Relaxed structures from a DFT study of these cases:
- a 2-atom Bi cluster on bare AlN(10-10)
- a single Bi adatom on bare AlN(10-10)
- a 3-atom Bi cluster on bare AlN(10-10)
- a 4-atom Bi cluster on bare AlN(10-10)

They can include metastable forms and reference structures, such as a clean host or a free molecule. Learned potentials proposed many of the starting structures, and made any amorphous part.

A slab (Al48BiN48, net moment 1 μB), relaxed in r2SCAN+rVV10 with the first 48 atoms held:
97
Lattice="10.556 0 0 -4.6852 8.7729 0 0 0 27.4" pbc="T T F"
N 8.3 0.931 2
N 0.482 2.393 2
N 3.22 3.856 2
N 5.958 5.318 2
N -1.861 6.78 2
N 0.877 8.242 2
Al 1.306 0.851 2.201
Al 4.044 2.313 2.201
Al 6.782 3.775 2.201
Al -1.037 5.237 2.201
Al 1.701 6.699 2.201
Al 4.439 8.161 2.201
Al 6.656 0.716 2.763
N 3.024 0.928 2.84
Al -1.162 2.178 2.763
N 5.762 2.39 2.84
Al 1.576 3.64 2.763
N -2.057 3.853 2.84
Al 4.313 5.102 2.763
N 0.681 5.315 2.84
Al -3.505 6.564 2.763
N 3.419 6.777 2.84
Al -0.767 8.026 2.763
N -4.399 8.239 2.84
N 6.92 0.221 4.64
N -0.898 1.683 4.64
N 1.84 3.146 4.64
N 4.577 4.608 4.64
N -3.241 6.07 4.64
N -0.503 7.532 4.64
Al -0.01 0.019 4.68
Al 2.728 1.482 4.68
Al 5.466 2.944 4.68
Al -2.352 4.406 4.68
Al 0.386 5.868 4.68
Al 3.124 7.33 4.68
Al 5.277 0.003 5.512
N 1.644 0.218 5.535
Al 8.015 1.465 5.512
N 4.381 1.681 5.535
Al 0.197 2.927 5.512
N 7.119 3.143 5.535
Al 2.935 4.389 5.512
N -0.699 4.605 5.535
Al 5.672 5.852 5.512
N 2.039 6.067 5.535
Al -2.146 7.314 5.512
N 4.776 7.529 5.535
Al 1.365 0.737 7.344
N 8.29 0.95 7.314
Al 4.106 2.193 7.348
N 0.462 2.409 7.325
Al 6.845 3.657 7.345
N 3.205 3.871 7.326
Al -0.971 5.119 7.348
N 5.948 5.335 7.322
Al 1.763 6.587 7.344
N -1.865 6.801 7.326
Al 4.496 8.053 7.335
N 0.875 8.267 7.325
Al 6.65 0.769 8.198
N 3.006 0.949 8.221
Al 9.353 2.212 8.198
N 5.743 2.424 8.214
Al 1.549 3.668 8.181
N -2.074 3.886 8.214
Al 4.3 5.123 8.173
N 0.674 5.342 8.221
Al -3.515 6.587 8.173
N 3.422 6.797 8.22
Al -0.776 8.064 8.181
N 6.138 8.248 8.22
Al 0.025 0.032 10.043
N 6.94 0.213 10
N 9.653 1.662 10
N 1.846 3.117 10.026
N 4.589 4.585 10.021
N -3.228 6.048 10.021
Al 3.094 7.309 10.043
N -0.482 7.51 10.025
Al 2.75 1.446 10.1
Al 5.511 2.894 10.099
Al 8.22 4.341 10.098
Al 0.403 5.83 10.1
Al 5.237 0.123 10.664
Al 0.119 3.027 10.664
Al 2.87 4.495 10.657
Al 5.639 5.915 10.672
Al -2.198 7.426 10.657
N 1.646 0.189 10.857
Al 7.982 1.527 10.939
N 4.393 1.66 10.856
N 7.131 3.121 10.869
N -0.688 4.584 10.855
N 2.062 6.049 10.857
N 4.789 7.506 10.883
Bi 4.277 8.464 12.915

A slab (Al48BiN48, net moment 1 μB), relaxed in PBEsol with the first 48 atoms held:
97
Lattice="10.556 0 0 -4.6852 8.7729 0 0 0 27.4" pbc="T T F"
N 8.3 0.931 2
N 0.482 2.393 2
N 3.22 3.856 2
N 5.958 5.318 2
N -1.861 6.78 2
N 0.877 8.242 2
Al 1.306 0.851 2.201
Al 4.044 2.313 2.201
Al 6.782 3.775 2.201
Al -1.037 5.237 2.201
Al 1.701 6.699 2.201
Al 4.439 8.161 2.201
Al 6.656 0.716 2.763
N 3.024 0.928 2.84
Al -1.162 2.178 2.763
N 5.762 2.39 2.84
Al 1.576 3.64 2.763
N -2.057 3.853 2.84
Al 4.313 5.102 2.763
N 0.681 5.315 2.84
Al -3.505 6.564 2.763
N 3.419 6.777 2.84
Al -0.767 8.026 2.763
N -4.399 8.239 2.84
N 6.92 0.221 4.64
N -0.898 1.683 4.64
N 1.84 3.146 4.64
N 4.577 4.608 4.64
N -3.241 6.07 4.64
N -0.503 7.532 4.64
Al -0.01 0.019 4.68
Al 2.728 1.482 4.68
Al 5.466 2.944 4.68
Al -2.352 4.406 4.68
Al 0.386 5.868 4.68
Al 3.124 7.33 4.68
Al 5.277 0.003 5.512
N 1.644 0.218 5.535
Al 8.015 1.465 5.512
N 4.381 1.681 5.535
Al 0.197 2.927 5.512
N 7.119 3.143 5.535
Al 2.935 4.389 5.512
N -0.699 4.605 5.535
Al 5.672 5.852 5.512
N 2.039 6.067 5.535
Al -2.146 7.314 5.512
N 4.776 7.529 5.535
N 8.29 0.951 7.318
N 0.46 2.409 7.33
N 3.203 3.872 7.33
N 5.947 5.337 7.326
N -1.865 6.803 7.33
Al 4.497 8.053 7.341
N 0.876 8.269 7.33
Al 1.365 0.736 7.351
Al 4.105 2.192 7.354
Al 6.845 3.656 7.351
Al -0.97 5.119 7.353
Al 1.764 6.587 7.351
Al 6.651 0.768 8.21
N 3.004 0.951 8.236
Al 9.353 2.212 8.21
N 5.742 2.425 8.227
Al 1.548 3.666 8.194
N -2.074 3.889 8.226
Al 4.3 5.122 8.184
N 0.674 5.343 8.236
Al -3.513 6.586 8.184
N 3.422 6.799 8.236
Al -0.774 8.063 8.194
N 6.137 8.249 8.236
N 6.945 0.218 10.013
N 9.647 1.661 10.013
N 1.844 3.113 10.04
N 4.588 4.58 10.032
N -3.224 6.045 10.031
N -0.479 7.51 10.04
Al 0.024 0.03 10.062
Al 2.751 1.442 10.117
Al 5.512 2.89 10.112
Al 8.223 4.338 10.112
Al 0.405 5.827 10.116
Al 3.096 7.308 10.062
Al 5.241 0.125 10.684
Al 0.115 3.026 10.684
Al 2.868 4.496 10.672
Al 5.643 5.907 10.69
Al -2.197 7.428 10.672
N 1.642 0.195 10.894
N 4.39 1.665 10.89
N 7.125 3.131 10.904
N -0.691 4.589 10.89
N 2.059 6.055 10.894
N 4.791 7.502 10.915
Al 7.98 1.531 10.968
Bi 4.273 8.471 12.926

A slab (Al48BiN48, net moment 1 μB), relaxed in rev-vdW-DF2 with the first 48 atoms held:
97
Lattice="10.556 0 0 -4.6852 8.7729 0 0 0 27.4" pbc="T T F"
N 8.3 0.931 2
N 0.482 2.393 2
N 3.22 3.856 2
N 5.958 5.318 2
N -1.861 6.78 2
N 0.877 8.242 2
Al 1.306 0.851 2.201
Al 4.044 2.313 2.201
Al 6.782 3.775 2.201
Al -1.037 5.237 2.201
Al 1.701 6.699 2.201
Al 4.439 8.161 2.201
Al 6.656 0.716 2.763
N 3.024 0.928 2.84
Al -1.162 2.178 2.763
N 5.762 2.39 2.84
Al 1.576 3.64 2.763
N -2.057 3.853 2.84
Al 4.313 5.102 2.763
N 0.681 5.315 2.84
Al -3.505 6.564 2.763
N 3.419 6.777 2.84
Al -0.767 8.026 2.763
N -4.399 8.239 2.84
N 6.92 0.221 4.64
N -0.898 1.683 4.64
N 1.84 3.146 4.64
N 4.577 4.608 4.64
N -3.241 6.07 4.64
N -0.503 7.532 4.64
Al -0.01 0.019 4.68
Al 2.728 1.482 4.68
Al 5.466 2.944 4.68
Al -2.352 4.406 4.68
Al 0.386 5.868 4.68
Al 3.124 7.33 4.68
Al 5.277 0.003 5.512
N 1.644 0.218 5.535
Al 8.015 1.465 5.512
N 4.381 1.681 5.535
Al 0.197 2.927 5.512
N 7.119 3.143 5.535
Al 2.935 4.389 5.512
N -0.699 4.605 5.535
Al 5.672 5.852 5.512
N 2.039 6.067 5.535
Al -2.146 7.314 5.512
N 4.776 7.529 5.535
N 8.289 0.952 7.325
N 0.461 2.41 7.335
N 3.203 3.872 7.336
N 5.948 5.336 7.331
N -1.865 6.803 7.336
Al 4.497 8.052 7.347
N 0.875 8.269 7.335
Al 1.365 0.735 7.357
Al 4.106 2.191 7.36
Al 6.846 3.655 7.358
Al -0.97 5.118 7.36
Al 1.764 6.586 7.357
Al 6.651 0.766 8.224
N 3.004 0.95 8.248
Al 9.355 2.21 8.224
N 5.742 2.424 8.24
Al 1.55 3.666 8.206
N -2.074 3.887 8.24
Al 4.3 5.121 8.196
N 0.674 5.343 8.248
Al -3.513 6.586 8.196
N 3.421 6.798 8.247
Al -0.774 8.062 8.206
N 6.137 8.249 8.247
N 6.946 0.217 10.034
N 9.647 1.66 10.034
N -3.225 6.046 10.05
Al 0.024 0.028 10.077
Al 2.751 1.442 10.136
Al 5.512 2.89 10.132
N 1.845 3.113 10.058
Al 8.223 4.338 10.132
N 4.589 4.581 10.05
Al 0.406 5.827 10.135
Al 3.098 7.307 10.077
N -0.48 7.509 10.058
Al 5.244 0.118 10.719
Al 0.12 3.019 10.719
Al 2.873 4.488 10.711
Al 5.645 5.902 10.727
Al -2.194 7.42 10.71
N 1.642 0.19 10.911
N 4.391 1.661 10.908
N 7.127 3.127 10.922
N -0.688 4.586 10.908
N 2.063 6.052 10.91
N 4.792 7.5 10.934
Al 7.983 1.526 11.002
Bi 4.278 8.462 12.977

A slab (Al48Bi2N48), relaxed in r2SCAN+rVV10 with the first 48 atoms held:
98
Lattice="10.556 0 0 -4.6852 8.7729 0 0 0 27.4" pbc="T T F"
N 8.3 0.931 2
N 0.482 2.393 2
N 3.22 3.856 2
N 5.958 5.318 2
N -1.861 6.78 2
N 0.877 8.242 2
Al 1.306 0.851 2.201
Al 4.044 2.313 2.201
Al 6.782 3.775 2.201
Al -1.037 5.237 2.201
Al 1.701 6.699 2.201
Al 4.439 8.161 2.201
Al 6.656 0.716 2.763
N 3.024 0.928 2.84
Al -1.162 2.178 2.763
N 5.762 2.39 2.84
Al 1.576 3.64 2.763
N -2.057 3.853 2.84
Al 4.313 5.102 2.763
N 0.681 5.315 2.84
Al -3.505 6.564 2.763
N 3.419 6.777 2.84
Al -0.767 8.026 2.763
N -4.399 8.239 2.84
N 6.92 0.221 4.64
N -0.898 1.683 4.64
N 1.84 3.146 4.64
N 4.577 4.608 4.64
N -3.241 6.07 4.64
N -0.503 7.532 4.64
Al -0.01 0.019 4.68
Al 2.728 1.482 4.68
Al 5.466 2.944 4.68
Al -2.352 4.406 4.68
Al 0.386 5.868 4.68
Al 3.124 7.33 4.68
Al 5.277 0.003 5.512
N 1.644 0.218 5.535
Al 8.015 1.465 5.512
N 4.381 1.681 5.535
Al 0.197 2.927 5.512
N 7.119 3.143 5.535
Al 2.935 4.389 5.512
N -0.699 4.605 5.535
Al 5.672 5.852 5.512
N 2.039 6.067 5.535
Al -2.146 7.314 5.512
N 4.776 7.529 5.535
Al 1.371 0.73 7.348
N 8.287 0.947 7.324
Al 4.107 2.2 7.344
N 0.476 2.413 7.323
Al 6.839 3.672 7.333
N 3.221 3.883 7.325
Al -0.983 5.132 7.334
N 5.956 5.344 7.318
Al 1.76 6.584 7.344
N -1.881 6.796 7.318
Al 4.502 8.04 7.348
N 0.854 8.256 7.325
Al 6.636 0.732 8.174
N 3.011 0.965 8.218
Al -1.169 2.19 8.171
N 5.769 2.413 8.219
Al 1.574 3.665 8.174
N -2.061 3.861 8.223
Al 4.314 5.157 8.198
N 0.659 5.321 8.219
Al -3.532 6.615 8.223
N 3.395 6.807 8.218
Al -0.813 8.056 8.198
N -4.421 8.279 8.215
N 6.927 0.195 10.025
N -0.887 1.662 10.026
Al 5.436 2.918 10.042
N 1.857 3.125 10.025
Al -2.366 4.432 10.005
N 4.597 4.597 10
Al 0.424 5.879 10.042
N -3.24 6.068 10.002
N -0.505 7.51 10
Al 2.744 1.417 10.104
Al 3.168 7.282 10.104
Al -4.651 8.71 10.106
Al 5.2 0.1 10.657
Al 7.978 1.521 10.673
Al 0.17 2.989 10.673
Al 2.897 4.508 10.657
N 1.658 0.196 10.871
N 4.404 1.664 10.858
N 7.142 3.122 10.873
N -0.694 4.574 10.873
Al 5.652 5.914 10.932
N 2.04 6.039 10.857
Al -2.186 7.365 10.931
N 4.787 7.505 10.871
Bi 6.634 4.079 12.919
Bi -1.207 5.529 12.919

A slab (Al48Bi2N48), relaxed in PBEsol with the first 48 atoms held:
98
Lattice="10.556 0 0 -4.6852 8.7729 0 0 0 27.4" pbc="T T F"
N 8.3 0.931 2
N 0.482 2.393 2
N 3.22 3.856 2
N 5.958 5.318 2
N -1.861 6.78 2
N 0.877 8.242 2
Al 1.306 0.851 2.201
Al 4.044 2.313 2.201
Al 6.782 3.775 2.201
Al -1.037 5.237 2.201
Al 1.701 6.699 2.201
Al 4.439 8.161 2.201
Al 6.656 0.716 2.763
N 3.024 0.928 2.84
Al -1.162 2.178 2.763
N 5.762 2.39 2.84
Al 1.576 3.64 2.763
N -2.057 3.853 2.84
Al 4.313 5.102 2.763
N 0.681 5.315 2.84
Al -3.505 6.564 2.763
N 3.419 6.777 2.84
Al -0.767 8.026 2.763
N -4.399 8.239 2.84
N 6.92 0.221 4.64
N -0.898 1.683 4.64
N 1.84 3.146 4.64
N 4.577 4.608 4.64
N -3.241 6.07 4.64
N -0.503 7.532 4.64
Al -0.01 0.019 4.68
Al 2.728 1.482 4.68
Al 5.466 2.944 4.68
Al -2.352 4.406 4.68
Al 0.386 5.868 4.68
Al 3.124 7.33 4.68
Al 5.277 0.003 5.512
N 1.644 0.218 5.535
Al 8.015 1.465 5.512
N 4.381 1.681 5.535
Al 0.197 2.927 5.512
N 7.119 3.143 5.535
Al 2.935 4.389 5.512
N -0.699 4.605 5.535
Al 5.672 5.852 5.512
N 2.039 6.067 5.535
Al -2.146 7.314 5.512
N 4.776 7.529 5.535
N 8.286 0.948 7.328
N 0.477 2.414 7.328
Al 6.841 3.671 7.34
N 3.223 3.885 7.329
Al -0.983 5.13 7.34
N 5.956 5.346 7.322
N -1.883 6.797 7.322
N 0.851 8.256 7.329
Al 1.372 0.73 7.353
Al 4.109 2.2 7.351
Al 1.759 6.582 7.35
Al 4.502 8.039 7.353
Al 6.635 0.729 8.186
N 3.012 0.967 8.231
Al -1.168 2.189 8.182
N 5.769 2.414 8.235
Al 1.576 3.664 8.186
N -2.061 3.861 8.239
Al 4.316 5.157 8.21
N 0.657 5.322 8.235
Al -3.531 6.614 8.236
N 3.393 6.809 8.231
Al -0.814 8.055 8.21
N -4.422 8.281 8.226
N 6.924 0.19 10.037
N -0.884 1.657 10.035
N 1.863 3.125 10.037
Al -2.366 4.432 10.026
N 4.602 4.602 10.015
N -3.243 6.073 10.019
N -0.512 7.508 10.015
Al 2.746 1.415 10.119
Al 5.438 2.917 10.061
Al 0.423 5.877 10.061
Al 3.169 7.278 10.118
Al -4.648 8.706 10.119
Al 5.196 0.099 10.674
Al 7.981 1.515 10.69
Al 0.175 2.983 10.69
Al 2.9 4.51 10.674
N 1.654 0.204 10.905
N 4.402 1.67 10.894
N 7.144 3.119 10.904
N -0.693 4.571 10.904
N 2.036 6.044 10.893
N 4.782 7.513 10.905
Al 5.652 5.917 10.961
Al -2.189 7.367 10.961
Bi 6.635 4.082 12.936
Bi -1.211 5.53 12.936

A slab (Al48Bi2N48), relaxed in rev-vdW-DF2 with the first 48 atoms held:
98
Lattice="10.556 0 0 -4.6852 8.7729 0 0 0 27.4" pbc="T T F"
N 8.3 0.931 2
N 0.482 2.393 2
N 3.22 3.856 2
N 5.958 5.318 2
N -1.861 6.78 2
N 0.877 8.242 2
Al 1.306 0.851 2.201
Al 4.044 2.313 2.201
Al 6.782 3.775 2.201
Al -1.037 5.237 2.201
Al 1.701 6.699 2.201
Al 4.439 8.161 2.201
Al 6.656 0.716 2.763
N 3.024 0.928 2.84
Al -1.162 2.178 2.763
N 5.762 2.39 2.84
Al 1.576 3.64 2.763
N -2.057 3.853 2.84
Al 4.313 5.102 2.763
N 0.681 5.315 2.84
Al -3.505 6.564 2.763
N 3.419 6.777 2.84
Al -0.767 8.026 2.763
N -4.399 8.239 2.84
N 6.92 0.221 4.64
N -0.898 1.683 4.64
N 1.84 3.146 4.64
N 4.577 4.608 4.64
N -3.241 6.07 4.64
N -0.503 7.532 4.64
Al -0.01 0.019 4.68
Al 2.728 1.482 4.68
Al 5.466 2.944 4.68
Al -2.352 4.406 4.68
Al 0.386 5.868 4.68
Al 3.124 7.33 4.68
Al 5.277 0.003 5.512
N 1.644 0.218 5.535
Al 8.015 1.465 5.512
N 4.381 1.681 5.535
Al 0.197 2.927 5.512
N 7.119 3.143 5.535
Al 2.935 4.389 5.512
N -0.699 4.605 5.535
Al 5.672 5.852 5.512
N 2.039 6.067 5.535
Al -2.146 7.314 5.512
N 4.776 7.529 5.535
N 8.287 0.948 7.333
N 0.475 2.414 7.333
Al 6.84 3.671 7.347
N 3.221 3.885 7.335
Al -0.983 5.13 7.346
N 5.955 5.346 7.33
N -1.883 6.797 7.33
N 0.852 8.257 7.335
Al 1.372 0.729 7.36
Al 4.108 2.199 7.357
Al 1.76 6.583 7.356
Al 4.503 8.039 7.36
Al 6.637 0.731 8.197
N 3.011 0.966 8.245
Al -1.169 2.19 8.195
N 5.767 2.415 8.245
Al 1.574 3.664 8.197
Al 4.315 5.155 8.222
N 0.658 5.324 8.245
N 3.394 6.809 8.245
Al -0.812 8.054 8.222
N -4.42 8.279 8.242
N -2.063 3.864 8.25
Al -3.53 6.611 8.251
Al -2.364 4.427 10.046
N 4.602 4.6 10.034
N -3.241 6.069 10.043
N -0.51 7.507 10.033
N 6.926 0.191 10.053
Al 2.746 1.416 10.138
N -0.884 1.658 10.052
Al 5.441 2.916 10.077
N 1.862 3.124 10.053
Al 0.423 5.873 10.077
Al 3.168 7.279 10.138
Al -4.65 8.709 10.139
Al 5.201 0.094 10.708
Al 7.985 1.506 10.729
Al 0.179 2.975 10.729
Al 2.902 4.503 10.708
N 1.653 0.205 10.928
N 4.404 1.667 10.911
N 7.145 3.115 10.927
N -0.69 4.568 10.927
N 2.037 6.041 10.911
N 4.782 7.514 10.928
Al 5.652 5.914 10.991
Al -2.186 7.366 10.991
Bi 6.621 4.072 12.989
Bi -1.194 5.536 12.989

A slab (Al48Bi3N48, net moment 1 μB), relaxed in r2SCAN+rVV10 with the first 48 atoms held:
99
Lattice="10.556 0 0 -4.6852 8.7729 0 0 0 27.4" pbc="T T F"
N 8.3 0.931 2
N 0.482 2.393 2
N 3.22 3.856 2
N 5.958 5.318 2
N -1.861 6.78 2
N 0.877 8.242 2
Al 1.306 0.851 2.201
Al 4.044 2.313 2.201
Al 6.782 3.775 2.201
Al -1.037 5.237 2.201
Al 1.701 6.699 2.201
Al 4.439 8.161 2.201
Al 6.656 0.716 2.763
N 3.024 0.928 2.84
Al -1.162 2.178 2.763
N 5.762 2.39 2.84
Al 1.576 3.64 2.763
N -2.057 3.853 2.84
Al 4.313 5.102 2.763
N 0.681 5.315 2.84
Al -3.505 6.564 2.763
N 3.419 6.777 2.84
Al -0.767 8.026 2.763
N -4.399 8.239 2.84
N 6.92 0.221 4.64
N -0.898 1.683 4.64
N 1.84 3.146 4.64
N 4.577 4.608 4.64
N -3.241 6.07 4.64
N -0.503 7.532 4.64
Al -0.01 0.019 4.68
Al 2.728 1.482 4.68
Al 5.466 2.944 4.68
Al -2.352 4.406 4.68
Al 0.386 5.868 4.68
Al 3.124 7.33 4.68
Al 5.277 0.003 5.512
N 1.644 0.218 5.535
Al 8.015 1.465 5.512
N 4.381 1.681 5.535
Al 0.197 2.927 5.512
N 7.119 3.143 5.535
Al 2.935 4.389 5.512
N -0.699 4.605 5.535
Al 5.672 5.852 5.512
N 2.039 6.067 5.535
Al -2.146 7.314 5.512
N 4.776 7.529 5.535
Al 1.367 0.739 7.344
N 8.294 0.952 7.31
Al 4.099 2.2 7.328
N 0.467 2.417 7.34
Al 6.844 3.667 7.329
N 3.205 3.871 7.32
Al -0.973 5.122 7.349
N 5.947 5.34 7.327
Al 1.758 6.585 7.343
N -1.866 6.805 7.344
Al 4.5 8.049 7.344
N 0.863 8.258 7.308
Al 6.644 0.733 8.17
N 3.026 0.948 8.215
Al 9.364 2.189 8.213
N 5.751 2.411 8.192
Al 1.558 3.692 8.202
N 8.477 3.867 8.224
Al 4.279 5.139 8.184
N 0.658 5.351 8.232
Al -3.526 6.607 8.186
N 3.406 6.798 8.197
Al -0.751 8.055 8.223
N -4.411 8.274 8.226
N 6.919 0.197 9.924
Al 2.713 1.44 10.028
Al 5.477 2.93 9.975
N 1.852 3.124 10.02
N 4.592 4.583 10
N -3.228 6.043 10.042
N 9.634 1.659 10.065
Al -2.305 4.384 10.051
Al 0.419 5.841 10.124
Al 3.123 7.29 10.058
N -0.46 7.542 10.086
Al -4.682 8.771 10.106
Al 0.136 3.032 10.67
Al 5.59 5.975 10.667
Al -2.189 7.431 10.679
N 4.398 1.67 10.831
N 7.127 3.097 10.837
N 4.769 7.521 10.839
Al 5.355 0.047 10.922
N 1.663 0.207 10.866
Al 7.955 1.394 10.88
Al 2.904 4.46 10.852
N -0.696 4.58 10.877
N 2.067 6.04 10.86
Bi 3.984 2.42 12.91
Bi 6.835 3.448 13.042
Bi 6.846 0.457 13.445

A slab (Al48Bi3N48, net moment 1 μB), relaxed in r2SCAN+rVV10 with the first 48 atoms held:
99
Lattice="10.556 0 0 -4.6852 8.7729 0 0 0 27.4" pbc="T T F"
N 8.3 0.931 2
N 0.482 2.393 2
N 3.22 3.856 2
N 5.958 5.318 2
N -1.861 6.78 2
N 0.877 8.242 2
Al 1.306 0.851 2.201
Al 4.044 2.313 2.201
Al 6.782 3.775 2.201
Al -1.037 5.237 2.201
Al 1.701 6.699 2.201
Al 4.439 8.161 2.201
Al 6.656 0.716 2.763
N 3.024 0.928 2.84
Al -1.162 2.178 2.763
N 5.762 2.39 2.84
Al 1.576 3.64 2.763
N -2.057 3.853 2.84
Al 4.313 5.102 2.763
N 0.681 5.315 2.84
Al -3.505 6.564 2.763
N 3.419 6.777 2.84
Al -0.767 8.026 2.763
N -4.399 8.239 2.84
N 6.92 0.221 4.64
N -0.898 1.683 4.64
N 1.84 3.146 4.64
N 4.577 4.608 4.64
N -3.241 6.07 4.64
N -0.503 7.532 4.64
Al -0.01 0.019 4.68
Al 2.728 1.482 4.68
Al 5.466 2.944 4.68
Al -2.352 4.406 4.68
Al 0.386 5.868 4.68
Al 3.124 7.33 4.68
Al 5.277 0.003 5.512
N 1.644 0.218 5.535
Al 8.015 1.465 5.512
N 4.381 1.681 5.535
Al 0.197 2.927 5.512
N 7.119 3.143 5.535
Al 2.935 4.389 5.512
N -0.699 4.605 5.535
Al 5.672 5.852 5.512
N 2.039 6.067 5.535
Al -2.146 7.314 5.512
N 4.776 7.529 5.535
Al 1.364 0.734 7.344
N 8.297 0.959 7.33
Al 4.102 2.203 7.336
N 0.468 2.412 7.32
Al 6.848 3.668 7.339
N 3.215 3.883 7.323
Al -0.987 5.122 7.342
N 5.951 5.337 7.32
Al 1.767 6.581 7.338
N -1.885 6.794 7.328
Al 4.503 8.049 7.346
N 0.866 8.257 7.328
Al 6.649 0.737 8.179
N 3.014 0.953 8.203
Al -1.162 2.208 8.21
N 5.765 2.409 8.202
Al 1.558 3.664 8.182
Al 4.304 5.154 8.199
N 0.658 5.333 8.199
Al 7.011 6.599 8.212
N 3.4 6.811 8.212
Al -0.797 8.061 8.172
N -4.418 8.272 8.22
N 8.485 3.871 8.255
N 6.936 0.196 10.031
N -0.89 1.677 10.049
Al 5.439 2.908 10.009
N 1.857 3.118 9.983
N 4.598 4.596 10.006
Al 0.427 5.851 10.022
N 7.319 6.05 10.032
N -0.5 7.502 10.019
Al 2.744 1.451 10.072
Al -2.344 4.404 10.085
Al 3.168 7.28 10.095
Al 5.864 8.741 10.102
Al 5.213 0.106 10.656
Al 7.98 1.528 10.715
Al 2.885 4.479 10.663
Al -2.225 7.437 10.672
N 1.647 0.217 10.841
N 4.4 1.657 10.824
N -0.661 4.582 10.837
N 2.045 6.032 10.831
Al 0.226 2.934 10.855
N 7.104 3.112 10.902
Al 5.638 5.925 10.929
N 4.783 7.509 10.871
Bi 6.132 3.888 12.917
Bi 0.097 4.549 13.062
Bi 8.384 3.738 14.74

A slab (Al48Bi3N48, net moment 1 μB), relaxed in r2SCAN+rVV10 with the first 48 atoms held:
99
Lattice="10.556 0 0 -4.6852 8.7729 0 0 0 27.4" pbc="T T F"
N 8.3 0.931 2
N 0.482 2.393 2
N 3.22 3.856 2
N 5.958 5.318 2
N -1.861 6.78 2
N 0.877 8.242 2
Al 1.306 0.851 2.201
Al 4.044 2.313 2.201
Al 6.782 3.775 2.201
Al -1.037 5.237 2.201
Al 1.701 6.699 2.201
Al 4.439 8.161 2.201
Al 6.656 0.716 2.763
N 3.024 0.928 2.84
Al -1.162 2.178 2.763
N 5.762 2.39 2.84
Al 1.576 3.64 2.763
N -2.057 3.853 2.84
Al 4.313 5.102 2.763
N 0.681 5.315 2.84
Al -3.505 6.564 2.763
N 3.419 6.777 2.84
Al -0.767 8.026 2.763
N -4.399 8.239 2.84
N 6.92 0.221 4.64
N -0.898 1.683 4.64
N 1.84 3.146 4.64
N 4.577 4.608 4.64
N -3.241 6.07 4.64
N -0.503 7.532 4.64
Al -0.01 0.019 4.68
Al 2.728 1.482 4.68
Al 5.466 2.944 4.68
Al -2.352 4.406 4.68
Al 0.386 5.868 4.68
Al 3.124 7.33 4.68
Al 5.277 0.003 5.512
N 1.644 0.218 5.535
Al 8.015 1.465 5.512
N 4.381 1.681 5.535
Al 0.197 2.927 5.512
N 7.119 3.143 5.535
Al 2.935 4.389 5.512
N -0.699 4.605 5.535
Al 5.672 5.852 5.512
N 2.039 6.067 5.535
Al -2.146 7.314 5.512
N 4.776 7.529 5.535
Al 1.369 0.74 7.344
N 8.287 0.947 7.309
Al 4.104 2.196 7.349
N 0.477 2.413 7.307
Al 6.837 3.663 7.329
N 3.202 3.873 7.343
Al -0.973 5.128 7.327
N 5.945 5.338 7.326
Al 1.76 6.586 7.344
N -1.865 6.8 7.319
Al 4.499 8.047 7.345
N 0.866 8.268 7.339
Al 6.664 0.746 8.21
N 3.007 0.966 8.231
Al -1.169 2.196 8.17
N 5.763 2.415 8.222
Al 1.544 3.642 8.222
N -2.067 3.871 8.193
Al 4.291 5.142 8.187
N 0.664 5.322 8.215
Al -3.516 6.611 8.183
N 3.398 6.804 8.226
Al -0.799 8.068 8.201
N -4.408 8.259 8.198
N -0.876 1.667 9.924
Al 5.46 2.89 10.049
Al 8.212 4.388 9.975
N 4.593 4.578 10.04
Al 0.429 5.856 10.028
N -3.226 6.043 9.999
N -0.491 7.508 10.017
N 6.955 0.224 10.063
Al 2.735 1.439 10.123
N 1.807 3.113 10.083
Al 3.135 7.305 10.107
Al -4.661 8.767 10.058
Al 5.227 0.108 10.669
Al 2.862 4.487 10.679
Al 5.619 5.983 10.67
N 7.155 3.105 10.832
N -0.697 4.58 10.83
N 4.789 7.524 10.837
N 1.653 0.179 10.855
Al 8.109 1.471 10.881
N 4.404 1.662 10.874
Al 0.119 2.883 10.919
N 2.038 6.04 10.865
Al -2.185 7.378 10.85
Bi -1.087 5.334 12.91
Bi 7.011 3.558 13.032
Bi 9.491 1.88 13.447
